Relaxed point defects in BeO (P63mc)

Each is one defect in a periodic cell, named by the atoms that it adds and removes. Nearby atoms may have rearranged, and its site needn't be the most stable one. Unless it was free, the lattice is the bulk crystal's, which may come from another functional.

One interstitial N atom (Be52NO52, charge -1), loosely relaxed in r2SCAN:
105
Lattice="6.7263 6.9901 0 -2.6905 9.3202 0 4.0358 2.33 8.7397" pbc="T T T"
Be 5.371 6.207 0.011
Be -1.341 8.542 0.013
Be 1.357 8.546 0.006
Be 4.061 8.546 0.017
Be -0.03 10.866 0.022
Be 2.691 10.869 0.01
Be 1.333 13.196 0.008
Be 4.028 13.216 0.016
O 6.731 9.114 1.168
O 1.404 3.987 1.647
O -1.28 8.432 1.648
O 5.327 10.986 1.645
O 4.017 3.838 1.66
O 5.311 6.108 1.651
O 0.017 6.207 1.655
O 2.7 6.238 1.66
O 1.357 8.542 1.661
O 4.043 8.539 1.667
O -0.003 10.839 1.67
O 2.694 10.862 1.658
O 4.015 13.215 1.661
Be 6.727 10.314 2.117
Be 2.664 3.083 2.188
Be 4.001 5.381 2.187
Be 1.372 5.477 2.193
Be 0.034 7.725 2.197
Be 2.697 7.781 2.194
N 6.729 8.138 2.183
Be 1.358 10.093 2.197
Be 4.061 10.099 2.191
Be 2.686 12.417 2.188
Be 5.36 12.479 2.195
Be 4.028 14.767 2.183
Be 5.263 7.61 2.286
Be -1.229 9.926 2.294
O 2.677 3.079 3.845
O 1.347 5.444 3.843
O 4.015 5.397 3.846
O 2.672 7.773 3.844
Be 6.726 8.516 3.815
O 1.37 10.089 3.847
O 4.049 10.093 3.845
O 6.724 10.17 3.79
O 2.691 12.416 3.842
O 5.375 12.444 3.847
O 4.036 14.755 3.842
O 0.014 7.737 3.856
O 5.256 7.684 3.936
O 5.503 16.992 3.947
Be 1.336 3.878 4.368
Be 4.02 3.858 4.367
Be 2.681 6.219 4.359
Be 5.373 6.186 4.403
Be 1.339 8.538 4.384
Be 4.017 8.535 4.411
Be 0.021 10.85 4.416
Be 2.704 10.861 4.373
Be 5.391 10.874 4.377
Be 4.034 13.207 4.373
Be 6.731 13.193 4.386
Be 5.394 15.498 4.43
O 4.032 3.883 6.016
O 2.669 6.236 5.987
O 5.404 6.205 6.016
O 1.335 8.547 6.034
O 9.435 8.544 6.047
O 4.018 8.554 6.045
O 2.694 10.867 6.019
O 5.382 10.877 6.027
O 8.076 10.882 6.013
O 4.037 13.196 6.02
O 6.726 13.197 6.036
O 6.735 8.554 6.098
O 5.38 15.5 6.063
Be 2.672 3.095 6.544
Be 4.033 5.49 6.477
Be 5.417 7.792 6.529
Be 8.042 7.775 6.54
Be 6.734 10.068 6.547
Be 2.7 12.414 6.537
Be 2.685 7.779 6.564
Be 1.345 10.098 6.573
Be 4.044 10.097 6.565
Be 5.382 12.42 6.566
Be 8.074 12.424 6.556
Be 4.03 14.746 6.573
Be 6.724 14.751 6.579
O 4.026 5.572 8.041
O 6.711 5.426 8.218
O 2.676 7.804 8.206
O 5.387 7.794 8.208
O 8.071 7.752 8.217
O 4.048 10.108 8.206
O 6.74 10.117 8.224
O 9.41 10.088 8.177
O 2.693 12.414 8.17
O 5.377 12.431 8.217
O 8.081 12.434 8.21
O 6.726 14.752 8.224
O 8.072 17.092 8.218
Be 4.032 3.974 8.497
Be 5.375 6.246 8.716
Be 4.044 8.554 8.736
Be 6.734 8.555 8.73
Be 9.417 13.239 8.719

One interstitial N atom (Be52NO52, charge +3), loosely relaxed in r2SCAN:
105
Lattice="6.7263 6.9901 0 -2.6905 9.3202 0 4.0358 2.33 8.7397" pbc="T T T"
O 6.719 8.736 1.408
O -1.323 8.52 1.648
O 1.351 3.891 1.663
O 4.025 3.853 1.661
O 0.006 6.19 1.654
O 2.703 6.224 1.665
O 5.346 6.195 1.65
O 4.001 8.531 1.668
O 1.316 8.551 1.661
O 0.035 10.852 1.674
O 2.73 10.877 1.658
O 5.39 10.887 1.656
O 4.025 13.212 1.658
N 6.729 7.83 2.099
Be 2.696 3.088 2.212
Be 3.954 5.33 2.209
Be 1.376 5.47 2.192
Be 0.064 7.669 2.202
Be 2.605 7.783 2.184
Be 1.448 10.113 2.181
Be 4.047 10.103 2.206
Be 2.693 12.419 2.196
Be 5.348 12.467 2.19
Be 4.027 14.704 2.21
Be 6.729 10.519 2.333
Be 4.828 7.48 2.405
Be -0.79 9.796 2.41
O 1.344 5.435 3.83
O 4.038 5.435 3.848
O -0.002 7.768 3.829
O 2.69 7.774 3.828
O 1.347 10.095 3.83
O 4.038 10.099 3.845
O 6.729 10.097 3.832
O 5.386 12.424 3.832
O 4.041 14.759 3.834
O 2.701 3.111 3.865
O 5.346 7.757 3.86
O 8.11 7.754 3.866
O 2.687 12.431 3.857
Be 1.365 3.901 4.402
Be 4.047 3.88 4.39
Be 2.673 6.224 4.381
Be 5.401 6.163 4.418
Be 1.342 8.546 4.397
Be 3.979 8.593 4.432
Be 6.728 8.57 4.428
Be 0.062 10.91 4.424
Be 2.698 10.876 4.378
Be 5.354 10.888 4.411
Be 4.044 13.191 4.379
Be 6.727 13.194 4.393
Be 5.377 15.471 4.435
O 2.681 6.23 6.006
O 5.396 6.223 6.017
O 1.342 8.549 6.025
O 4.034 8.544 6.035
O 6.728 8.549 6.021
O 9.414 8.535 6.028
O 2.695 10.86 6.017
O 5.381 10.874 6.031
O 8.058 10.879 6.019
O 4.052 13.206 6.015
O 6.731 13.204 6.025
O 5.379 15.526 6.037
O 4.036 3.886 6.116
Be 4.03 5.533 6.502
Be 9.341 10.063 6.515
Be 2.769 12.385 6.501
Be 2.677 7.777 6.567
Be 5.386 7.777 6.57
Be 8.064 7.751 6.57
Be 1.35 10.087 6.562
Be 4.044 10.092 6.567
Be 6.715 10.105 6.574
Be 5.398 12.43 6.565
Be 8.068 12.437 6.561
Be 4.043 14.749 6.575
Be 6.733 14.751 6.571
Be 4.04 3.903 8.022
O 4.038 5.476 8.145
O 6.721 5.425 8.219
O 2.686 7.772 8.212
O 5.386 7.768 8.212
O 8.069 7.761 8.214
O 4.036 10.096 8.21
O 6.726 10.1 8.218
O 9.407 10.094 8.179
O 2.704 12.421 8.177
O 5.388 12.429 8.215
O 8.082 12.423 8.212
O 6.727 14.756 8.213
O 8.07 17.096 8.215
Be 5.391 6.22 8.717
Be 4.035 8.538 8.723
Be 6.727 8.546 8.727
Be 9.407 8.533 8.691
Be 2.698 10.863 8.689
Be 5.376 10.879 8.722
Be 8.062 10.881 8.726
Be 4.05 13.201 8.728
Be 6.738 13.208 8.734
Be 9.411 13.215 8.715
Be 5.382 15.519 8.733
Be 8.065 15.53 8.732

One interstitial N atom (Be52NO52, charge -2, atomic moments summing to 0.9 μB), loosely relaxed in r2SCAN:
105
Lattice="6.7263 6.9901 0 -2.6905 9.3202 0 4.0358 2.33 8.7397" pbc="T T T"
Be 2.701 6.198 0.002
Be 1.353 8.524 0.026
Be 4.065 8.531 0.016
Be -0.001 10.882 0.012
Be 2.691 10.868 0.009
Be 5.402 10.874 0.008
Be 1.325 13.215 0
Be 5.515 6.226 0.141
Be -1.37 8.594 0.111
Be 0.034 1.327 0.197
N 4.188 16.029 1.334
O -0.652 8.708 1.543
O 4.114 8.559 1.65
O 0.027 10.96 1.639
O 3.973 13.243 1.638
O 3.977 3.848 1.662
O 1.345 3.957 1.663
O 4.969 6.12 1.737
O -0.012 6.215 1.655
O 2.587 6.209 1.662
O 1.572 8.533 1.668
O 6.71 8.866 1.715
O 2.697 10.887 1.652
O 5.343 10.98 1.663
Be -1.399 10.045 2.128
Be 2.646 3.103 2.184
Be 3.819 5.352 2.247
Be 1.301 5.456 2.19
Be 0.208 7.73 2.215
Be 2.819 7.75 2.187
Be 5.532 7.725 2.158
Be 1.335 10.087 2.155
Be 4.057 10.104 2.17
Be 6.703 10.263 2.218
Be 2.651 12.429 2.173
Be 5.33 12.511 2.177
Be 3.727 14.792 2.172
O 5.4 7.76 3.846
O 8.061 7.76 3.823
O 1.34 10.089 3.824
O 4.039 10.101 3.832
O 2.668 12.426 3.833
O 5.357 12.453 3.841
O 3.995 14.751 3.827
O 2.663 3.102 3.851
O 1.323 5.444 3.86
O 3.966 5.399 3.897
O 0.032 7.743 3.852
O 2.725 7.751 3.851
O 6.715 10.156 3.882
Be 6.731 8.556 4.347
Be 5.371 15.53 4.319
Be 1.337 3.892 4.401
Be 4.006 3.863 4.402
Be 2.67 6.211 4.409
Be 5.348 6.21 4.367
Be 1.365 8.536 4.361
Be 4.061 8.539 4.359
Be -0.021 10.858 4.351
Be 2.685 10.868 4.358
Be 5.367 10.895 4.384
Be 4.012 13.216 4.366
Be 6.711 13.203 4.39
O 4.028 3.87 6.03
O 2.674 6.211 6.04
O 5.371 6.21 6.016
O 1.347 8.519 5.99
O 4.036 8.535 6.006
O 6.726 8.547 6.014
O 9.41 8.537 5.999
O 2.692 10.871 5.992
O 5.378 10.882 6.023
O 8.076 10.877 6.04
O 4.036 13.206 6.007
O 6.716 13.192 6.034
O 5.377 15.523 5.995
Be 1.342 10.079 6.527
Be 6.718 14.755 6.549
Be 2.698 3.088 6.589
Be 4.03 5.424 6.599
Be 2.69 7.765 6.561
Be 5.381 7.765 6.554
Be 8.076 7.762 6.567
Be 4.032 10.091 6.56
Be 6.728 10.093 6.566
Be 2.689 12.427 6.562
Be 5.369 12.423 6.575
Be 8.069 12.422 6.584
Be 4.028 14.759 6.551
O 8.068 16.997 8.092
O 6.719 5.446 8.188
O 4.032 5.482 8.196
O 8.052 7.742 8.188
O 2.687 7.768 8.201
O 5.379 7.768 8.191
O 4.081 10.061 8.154
O 6.748 10.085 8.2
O 9.411 10.085 8.205
O 5.389 12.419 8.215
O 8.073 12.427 8.218
O 2.739 12.458 8.151
O 6.707 14.74 8.197
Be 5.356 6.21 8.738
Be 4.034 8.56 8.726
Be 8.06 15.539 8.711

One interstitial N atom (Be52NO52, atomic moments summing to 0.8 μB), loosely relaxed in r2SCAN:
105
Lattice="6.7263 6.9901 0 -2.6905 9.3202 0 4.0358 2.33 8.7397" pbc="T T T"
Be 2.699 6.229 0
Be 5.371 6.208 0.004
Be -1.339 8.542 0.006
Be 4.059 8.549 0.011
Be 1.354 8.55 0.001
Be -0.024 10.867 0.015
Be 2.691 10.871 0.005
Be 1.336 13.196 0.005
Be 4.024 13.217 0.007
O 6.734 9.083 1.203
O 1.391 3.98 1.643
O 0.014 6.21 1.647
O 5.34 10.977 1.643
O 4.013 3.84 1.655
O 5.318 6.11 1.655
O 2.7 6.236 1.658
O -1.288 8.437 1.656
O 1.356 8.541 1.656
O 4.052 8.536 1.67
O -0.01 10.838 1.674
O 2.694 10.864 1.655
O 4.017 13.207 1.655
N 6.727 8.026 2.019
Be 2.668 3.086 2.186
Be 3.999 5.376 2.185
Be 1.368 5.479 2.184
Be 0.037 7.723 2.194
Be 2.691 7.782 2.188
Be 1.365 10.093 2.191
Be 4.054 10.104 2.187
Be 6.726 10.343 2.151
Be 2.684 12.416 2.184
Be 5.361 12.479 2.188
Be 4.028 14.736 2.187
Be 5.225 7.599 2.307
Be -1.193 9.919 2.317
O 2.683 3.087 3.841
O 1.342 5.432 3.833
O 4.019 5.413 3.842
O 2.681 7.771 3.837
O 1.358 10.092 3.842
O 4.043 10.093 3.839
O 6.727 10.085 3.781
O 2.69 12.42 3.838
O 5.382 12.429 3.841
O 4.039 14.755 3.841
O 0.011 7.746 3.851
O 5.313 7.724 3.93
O 8.139 7.712 3.941
Be 1.345 3.874 4.361
Be 4.028 3.867 4.366
Be 2.677 6.217 4.359
Be 5.376 6.184 4.394
Be 1.342 8.541 4.379
Be 4.012 8.544 4.404
Be 6.728 8.512 4.355
Be 0.024 10.862 4.409
Be 2.698 10.866 4.369
Be 5.383 10.867 4.366
Be 4.035 13.2 4.37
Be 6.73 13.193 4.381
Be 5.394 15.496 4.422
O 4.034 3.889 6.019
O 2.667 6.235 5.988
O 5.401 6.212 6.01
O 9.43 8.545 6.042
O 1.338 8.551 6.026
O 4.022 8.552 6.038
O 6.732 8.554 6.019
O 2.694 10.869 6.016
O 5.385 10.874 6.016
O 8.069 10.877 6.007
O 4.038 13.198 6.016
O 6.724 13.201 6.029
O 5.382 15.51 6.055
Be 2.677 3.101 6.539
Be 4.029 5.493 6.478
Be 5.385 7.777 6.541
Be 2.703 12.415 6.533
Be 2.679 7.78 6.56
Be 8.072 7.761 6.553
Be 1.349 10.099 6.57
Be 4.04 10.1 6.561
Be 6.73 10.101 6.554
Be 5.382 12.426 6.562
Be 8.07 12.43 6.551
Be 4.032 14.745 6.569
Be 6.73 14.752 6.574
O 4.031 5.568 8.057
O 6.712 5.431 8.216
O 2.678 7.805 8.202
O 5.396 7.802 8.189
O 8.063 7.762 8.202
O 4.048 10.109 8.202
O 6.74 10.11 8.207
O 9.415 10.098 8.179
O 2.686 12.424 8.174
O 5.376 12.432 8.213
O 8.081 12.432 8.207
O 6.723 14.754 8.217
O 8.071 17.099 8.218
Be 4.033 3.991 8.462
Be 5.384 6.255 8.711
Be 4.041 8.558 8.731
Be 9.411 13.248 8.713

One interstitial N atom (Be52NO52, charge +2, atomic moments summing to 0.8 μB), relaxed in r2SCAN:
105
Lattice="6.7263 6.9901 0 -2.6905 9.3202 0 4.0358 2.33 8.7397" pbc="T T T"
Be 2.697 6.215 0
Be 1.346 8.542 0.002
Be 0.002 10.863 0.002
Be 2.694 10.87 0.008
Be 1.343 13.185 0.006
Be 4.027 13.199 0.003
O 6.72 8.966 1.299
O 4.019 3.842 1.667
O 1.362 3.925 1.663
O 5.34 6.144 1.658
O 0.009 6.198 1.658
O 2.703 6.221 1.664
O -1.319 8.478 1.656
O 1.344 8.536 1.663
O 4.043 8.525 1.671
O -0.003 10.84 1.681
O 2.708 10.86 1.666
O 5.374 10.922 1.658
O 4.018 13.199 1.662
N 6.729 8.014 1.986
Be 2.691 3.086 2.212
Be 3.986 5.356 2.202
Be 1.379 5.485 2.195
Be 0.047 7.705 2.202
Be 2.659 7.772 2.197
Be 1.397 10.087 2.196
Be 4.043 10.097 2.207
Be 2.685 12.408 2.199
Be 5.351 12.482 2.196
Be 4.025 14.71 2.202
Be 5.062 7.54 2.341
Be 6.728 10.521 2.319
Be -1.029 9.866 2.354
O 1.346 5.431 3.837
O 0.003 7.753 3.844
O 2.689 7.767 3.841
O 1.351 10.088 3.843
O 4.043 10.09 3.848
O 6.73 10.096 3.828
O 5.383 12.42 3.84
O 4.041 14.75 3.84
O 2.694 3.096 3.867
O 4.034 5.418 3.858
O 5.354 7.744 3.887
O 8.104 7.736 3.9
O 2.688 12.42 3.861
Be 1.363 3.892 4.399
Be 4.041 3.869 4.384
Be 2.679 6.22 4.374
Be 5.395 6.17 4.406
Be 1.342 8.537 4.391
Be 6.731 8.541 4.421
Be 4.002 8.56 4.418
Be 0.038 10.872 4.414
Be 2.695 10.861 4.377
Be 5.359 10.878 4.408
Be 4.042 13.193 4.378
Be 6.728 13.193 4.393
Be 5.386 15.479 4.429
O 2.676 6.228 6.004
O 5.401 6.218 6.016
O 1.34 8.542 6.03
O 4.033 8.538 6.038
O 6.731 8.547 6.03
O 9.417 8.527 6.033
O 2.697 10.853 6.019
O 5.38 10.87 6.034
O 8.06 10.873 6.022
O 4.05 13.196 6.018
O 6.73 13.197 6.033
O 5.38 15.514 6.047
O 4.035 3.879 6.11
Be 4.032 5.528 6.482
Be 9.346 10.052 6.518
Be 2.764 12.377 6.508
Be 8.068 7.744 6.571
Be 2.678 7.777 6.565
Be 5.386 7.775 6.567
Be 1.349 10.081 6.566
Be 4.043 10.084 6.569
Be 6.717 10.099 6.575
Be 5.395 12.424 6.571
Be 8.068 12.431 6.562
Be 4.042 14.742 6.574
Be 6.732 14.746 6.575
Be 4.038 3.905 8.043
O 4.037 5.499 8.109
O 6.716 5.421 8.222
O 2.684 7.776 8.212
O 5.388 7.775 8.211
O 8.068 7.752 8.214
O 4.04 10.094 8.211
O 6.733 10.099 8.22
O 9.409 10.085 8.176
O 2.7 12.412 8.174
O 5.382 12.424 8.221
O 8.083 12.422 8.217
O 6.726 14.748 8.22
O 8.071 17.087 8.216
Be 5.394 6.233 8.715
Be 4.037 8.543 8.734
Be 9.409 8.518 8.72
Be 2.696 10.851 8.72
Be 8.073 10.874 8.738
Be 9.408 13.227 8.714

One interstitial F atom (Be52FO52, charge +3), loosely relaxed in r2SCAN:
105
Lattice="6.7263 6.9901 0 -2.6905 9.3202 0 4.0358 2.33 8.7397" pbc="T T T"
Be 5.347 6.143 0.048
Be 0.012 6.231 0.036
Be 2.731 6.251 0.036
Be -1.326 8.464 0.046
Be 1.353 8.54 0.023
Be 4.036 8.541 0.025
Be 0.012 10.849 0.028
Be 2.668 10.862 0.025
Be 1.355 13.172 0.03
Be 3.993 13.233 0.038
O 0.058 2.426 0.078
Be 1.546 4.033 0.098
Be 5.188 11.037 0.088
O 1.358 3.898 1.683
O 4.027 3.859 1.684
O 0.002 6.205 1.669
O 2.703 6.214 1.681
O 5.368 6.192 1.689
O -1.344 8.521 1.678
O 1.346 8.535 1.668
O 4.065 8.533 1.666
O -0.032 10.854 1.675
O 2.694 10.86 1.672
O 5.377 10.884 1.668
O 4.025 13.198 1.678
F 6.718 8.423 1.96
Be 2.694 3.085 2.227
Be 4.025 5.408 2.218
Be 1.349 5.466 2.225
Be 0.011 7.75 2.215
Be 2.687 7.775 2.205
Be 1.349 10.086 2.202
Be 4.03 10.085 2.221
Be 6.725 10.19 2.23
Be 2.691 12.414 2.211
Be 5.378 12.451 2.227
Be 4.031 14.741 2.22
Be 5.286 7.684 2.279
Be -1.257 10.002 2.279
O 1.34 5.435 3.85
O 2.689 7.766 3.846
O 1.343 10.084 3.843
O 6.725 10.095 3.843
O 2.693 3.093 3.883
O 4.035 5.407 3.896
O 5.36 7.746 3.884
O 8.088 7.738 3.881
O 0 7.753 3.856
O 4.04 10.085 3.851
O 2.685 12.416 3.88
O 5.384 12.419 3.853
O 4.041 14.746 3.854
Be 4.034 3.853 4.327
Be 1.334 3.887 4.38
Be 2.672 6.223 4.36
Be 5.406 6.201 4.381
Be 1.347 8.535 4.384
Be 4.033 8.536 4.405
Be 6.733 8.531 4.396
Be 0.008 10.84 4.393
Be 2.695 10.842 4.372
Be 5.381 10.868 4.397
Be 4.057 13.2 4.378
Be 6.728 13.197 4.399
Be 5.391 15.509 4.412
O 2.667 6.231 6.003
O 5.404 6.222 6.023
O 1.335 8.541 6.031
O 4.034 8.53 6.045
O 6.736 8.548 6.038
O 9.409 8.513 6.025
O 2.692 10.835 6.019
O 5.372 10.865 6.039
O 8.045 10.879 6.019
O 4.061 13.203 6.021
O 6.73 13.198 6.042
O 5.38 15.516 6.05
O 4.035 3.873 6.248
Be 4.024 5.511 6.369
Be 9.275 10.021 6.492
Be 2.821 12.358 6.477
Be 8.061 7.737 6.581
Be 2.667 7.792 6.557
Be 5.396 7.79 6.562
Be 1.334 10.077 6.568
Be 4.04 10.081 6.578
Be 6.703 10.1 6.58
Be 5.401 12.422 6.575
Be 8.059 12.43 6.561
Be 6.723 14.749 6.577
Be 4.051 14.75 6.571
Be 4.033 3.491 7.953
O 4.026 5.856 8.049
O 6.707 5.422 8.23
O 8.058 7.728 8.238
O 2.654 7.824 8.219
O 5.412 7.817 8.224
O 9.326 9.975 8.159
O 4.048 10.08 8.225
O 6.732 10.111 8.228
O 2.784 12.294 8.153
O 5.389 12.423 8.225
O 8.097 12.432 8.22
O 6.725 14.743 8.231
O 8.059 17.088 8.229

One interstitial F atom (Be52FO52, atomic moments summing to 0.9 μB), loosely relaxed in r2SCAN:
105
Lattice="6.7263 6.9901 0 -2.6905 9.3202 0 4.0358 2.33 8.7397" pbc="T T T"
Be 1.371 3.898 0.014
Be 0.005 6.203 0.003
Be 2.694 6.232 0.007
Be -1.34 8.53 0.006
Be 1.284 8.55 0.015
Be 5.39 10.837 0.011
Be 0.087 10.886 0.015
Be 2.688 10.902 0.016
Be 4.077 13.133 0.01
Be 1.352 13.203 0.019
Be 0.283 1.612 0.146
Be 5.453 5.986 0.128
F 6.138 7.366 0.056
O 4.064 8.527 1.616
O 1.365 3.899 1.665
O 4.045 3.867 1.672
O 0.005 6.214 1.651
O 2.704 6.216 1.656
O -1.346 8.545 1.666
O 1.346 8.544 1.667
O 0.036 10.874 1.674
O 2.708 10.864 1.667
O 5.398 10.865 1.658
O 4.056 13.177 1.669
O 5.372 6.12 1.76
O 6.821 8.603 1.767
Be 2.705 3.102 2.198
Be 4.022 5.41 2.233
Be 1.357 5.458 2.178
Be 5.421 7.748 2.187
Be 0.003 7.765 2.196
Be 2.704 7.76 2.188
Be -1.301 10.092 2.241
Be 1.37 10.09 2.203
Be 4.059 10.087 2.188
Be 6.743 10.124 2.224
Be 2.707 12.413 2.202
Be 5.397 12.415 2.196
Be 4.058 14.726 2.235
O 2.694 3.104 3.849
O 1.35 5.464 3.812
O 0.007 7.769 3.842
O 2.71 7.762 3.838
O 5.396 7.759 3.846
O 1.366 10.087 3.842
O 4.044 10.085 3.836
O 6.715 10.106 3.841
O 2.707 12.419 3.847
O 5.389 12.423 3.843
O 4.033 5.425 3.869
O 8.09 7.754 3.868
O 4.055 14.748 3.87
Be 1.317 3.913 4.304
Be 4.059 3.878 4.373
Be 2.696 6.21 4.382
Be 5.389 6.206 4.388
Be 1.36 8.532 4.375
Be 4.051 8.537 4.379
Be 6.739 8.549 4.379
Be 0.02 10.848 4.365
Be 2.704 10.864 4.381
Be 5.377 10.875 4.382
Be 4.051 13.2 4.39
Be 6.729 13.21 4.373
Be 5.395 15.529 4.402
O 7.969 10.944 5.89
O 4.053 3.867 6.017
O 2.7 6.196 6.033
O 5.384 6.208 6.042
O 1.362 8.521 6.018
O 4.046 8.535 6.03
O 6.74 8.551 6.037
O 2.691 10.869 6.032
O 5.348 10.884 6.023
O 4.05 13.212 6.026
O 6.717 13.227 6.018
O 5.39 15.547 6.046
O 6.753 17.84 5.992
Be 2.646 3.123 6.325
Be 6.689 10.111 6.547
Be 8.054 12.448 6.544
Be 4.041 5.407 6.573
Be 2.706 7.747 6.564
Be 5.393 7.764 6.567
Be 8.097 7.788 6.578
Be 1.359 10.068 6.558
Be 4.028 10.091 6.566
Be 2.722 12.424 6.568
Be 5.387 12.434 6.562
Be 4.048 14.762 6.567
Be 6.731 14.764 6.567
O 8.807 10.279 7.708
O 4.063 5.387 8.24
O 6.75 5.447 8.224
O 2.724 7.717 8.213
O 5.393 7.757 8.217
O 8.104 7.771 8.243
O 4.014 10.08 8.215
O 6.587 10.107 8.218
O 2.855 12.445 8.206
O 5.415 12.436 8.217
O 8.032 12.497 8.21
O 6.726 14.762 8.223
O 8.119 16.955 8.2
Be 7.89 10.96 8.727

One interstitial F atom (Be52FO52, charge +2, atomic moments summing to 0.9 μB), loosely relaxed in r2SCAN:
105
Lattice="6.7263 6.9901 0 -2.6905 9.3202 0 4.0358 2.33 8.7397" pbc="T T T"
Be 1.387 8.542 0.003
Be -1.291 8.557 -0.001
Be 0.038 10.875 0.003
O 2.339 5.902 1.256
O 1.337 3.852 1.642
O -0.057 6.218 1.647
O 4.087 3.916 1.663
F 5.561 6.187 1.688
O 1.422 8.536 1.676
O 6.765 8.541 1.657
O -1.275 8.556 1.66
O 4.117 8.615 1.666
O 0.04 10.89 1.659
O 2.726 10.885 1.659
O 5.414 10.89 1.652
O 4.051 13.217 1.659
O 3.281 6.514 1.965
Be 2.715 3.111 2.194
Be 1.118 5.341 2.225
Be 0.065 7.771 2.197
Be -1.289 10.109 2.198
Be 1.372 10.127 2.194
Be 6.735 10.089 2.197
Be 4.08 10.18 2.204
Be 2.732 12.407 2.2
Be 5.371 12.424 2.196
Be 4.264 14.686 2.241
Be 4.29 5.297 2.331
Be 2.765 8.03 2.349
Be 5.448 7.962 2.263
O 2.73 3.125 3.836
O 1.386 5.461 3.798
O 0.047 7.778 3.838
O 5.416 7.775 3.839
O 8.112 7.778 3.846
O 1.38 10.115 3.841
O 4.074 10.121 3.841
O 6.762 10.108 3.839
O 2.729 12.437 3.842
O 5.416 12.438 3.841
O 4.092 14.762 3.83
O 4.119 5.428 3.876
O 2.723 7.834 3.915
Be 1.389 3.894 4.373
Be 4.079 3.853 4.412
Be 2.722 6.244 4.393
Be 5.458 6.223 4.408
Be 1.358 8.579 4.415
Be 4.07 8.591 4.418
Be 6.783 8.562 4.382
Be 0.043 10.89 4.371
Be 2.725 10.887 4.387
Be 5.416 10.894 4.384
Be 4.076 13.2 4.4
Be 6.752 13.227 4.39
Be 5.438 15.542 4.382
O 4.07 3.883 6.034
O 2.722 6.22 6.017
O 5.419 6.208 6.012
O 6.755 8.547 6.03
O 1.368 8.556 6.041
O 4.061 8.564 6.021
O 9.457 8.557 6.029
O 2.734 10.88 6.029
O 5.418 10.883 6.023
O 8.107 10.888 6.012
O 4.073 13.207 6.034
O 6.765 13.211 6.024
O 5.415 15.532 6.016
Be 2.722 3.131 6.534
Be 8.12 7.75 6.491
Be 5.37 7.754 6.497
Be 1.404 10.099 6.536
Be 6.76 10.128 6.528
Be 4.062 5.437 6.554
Be 2.713 7.775 6.558
Be 4.078 10.111 6.567
Be 2.732 12.43 6.565
Be 5.42 12.433 6.564
Be 8.102 12.439 6.56
Be 4.074 14.753 6.559
Be 6.759 14.758 6.563
O 5.333 7.727 8.112
O 4.05 5.42 8.202
O 6.758 5.446 8.213
O 2.696 7.766 8.203
O 8.124 7.762 8.169
O 4.077 10.101 8.218
O 6.765 10.079 8.198
O 9.445 10.09 8.216
O 2.727 12.431 8.214
O 5.416 12.423 8.217
O 8.096 12.424 8.209
O 6.749 14.76 8.214
O 8.114 17.094 8.207
Be 6.714 8.488 8.389
Be 9.465 8.543 8.476
Be 4.078 3.882 8.73
Be 5.386 6.184 8.702
Be 4.022 8.547 8.712
Be 8.102 10.886 8.723
Be 6.753 13.205 8.737
Be 9.438 13.205 8.728
Be 5.413 15.526 8.728
Be 8.093 15.528 8.73

One interstitial Ni atom (Be52NiO52, charge +2, atomic moments summing to 2 μB), loosely relaxed in r2SCAN:
105
Lattice="6.7263 6.9901 0 -2.6905 9.3202 0 4.0358 2.33 8.7397" pbc="T T T"
Be 1.373 3.923 0.005
Be 0.018 6.171 0.003
Be 2.642 6.22 0.004
Be 1.403 8.545 0.005
Be 4.005 8.577 0.018
Be 0.043 10.883 0.021
Be 2.691 10.874 0.006
Be 5.351 10.925 0.004
Be 1.317 13.154 0.007
Be 4.023 13.162 0.019
Ni 6.724 6.986 0.648
O 0.002 6.211 1.648
O 2.685 6.213 1.649
O 5.382 10.882 1.649
O 1.348 3.889 1.651
O 4.03 3.883 1.654
O 5.346 6.199 1.684
O -1.312 8.523 1.68
O 1.35 8.541 1.651
O 4.024 8.556 1.659
O 6.73 8.584 1.672
O 0.015 10.879 1.665
O 2.691 10.874 1.657
O 4.031 13.19 1.661
Be 2.693 3.12 2.201
Be 1.344 5.439 2.198
Be 3.981 5.41 2.213
Be 0.055 7.732 2.214
Be 2.679 7.764 2.198
Be 1.367 10.092 2.2
Be 4.032 10.118 2.2
Be 6.728 10.163 2.212
Be 2.676 12.412 2.2
Be 5.391 12.422 2.2
Be 5.278 7.827 2.295
Be -1.241 10.149 2.297
Be 4.029 14.64 2.297
O 2.691 3.106 3.847
O 1.344 5.438 3.837
O 4.03 5.435 3.844
O 0.003 7.764 3.839
O 2.689 7.769 3.834
O 1.346 10.096 3.848
O 4.037 10.101 3.843
O 6.73 10.103 3.835
O 2.687 12.426 3.848
O 5.381 12.43 3.838
O 5.375 7.772 3.86
O 8.079 7.769 3.868
O 4.035 14.745 3.864
Be 1.346 3.894 4.372
Be 4.035 3.886 4.369
Be 2.678 6.221 4.37
Be 5.375 6.211 4.385
Be 1.346 8.538 4.372
Be 4.017 8.55 4.384
Be 6.72 8.561 4.384
Be 0.014 10.882 4.386
Be 2.694 10.871 4.365
Be 5.386 10.881 4.37
Be 4.04 13.182 4.391
Be 6.727 13.199 4.38
Be 5.39 15.517 4.388
O 4.039 3.895 6.037
O 2.68 6.228 6.012
O 5.389 6.219 6.015
O 1.337 8.546 6.022
O 4.032 8.536 6.015
O 9.41 8.543 6.045
O 6.718 8.552 6.014
O 2.698 10.867 6.037
O 5.398 10.877 6.012
O 8.078 10.881 6.022
O 4.036 13.193 6.03
O 6.726 13.204 6.026
O 5.375 15.518 6.018
Be 2.683 3.121 6.495
Be 4.031 5.487 6.499
Be 8.027 7.74 6.498
Be 2.682 7.775 6.548
Be 5.379 7.769 6.546
Be 1.346 10.084 6.495
Be 4.082 10.077 6.497
Be 6.737 10.103 6.548
Be 2.699 12.429 6.498
Be 5.391 12.424 6.555
Be 8.069 12.438 6.551
Be 4.031 14.746 6.552
Be 6.721 14.749 6.555
O 6.709 5.413 8.212
O 4.031 5.556 8.162
O 7.968 7.703 8.161
O 2.678 7.793 8.208
O 5.38 7.767 8.2
O 4.143 10.041 8.16
O 6.755 10.094 8.208
O 9.408 10.108 8.2
O 2.704 12.425 8.204
O 5.386 12.418 8.215
O 8.077 12.436 8.212
O 6.716 14.758 8.215
O 8.065 17.075 8.2
Be 4.042 4.144 8.603
Be 9.196 8.423 8.56
Be 2.914 10.747 8.584
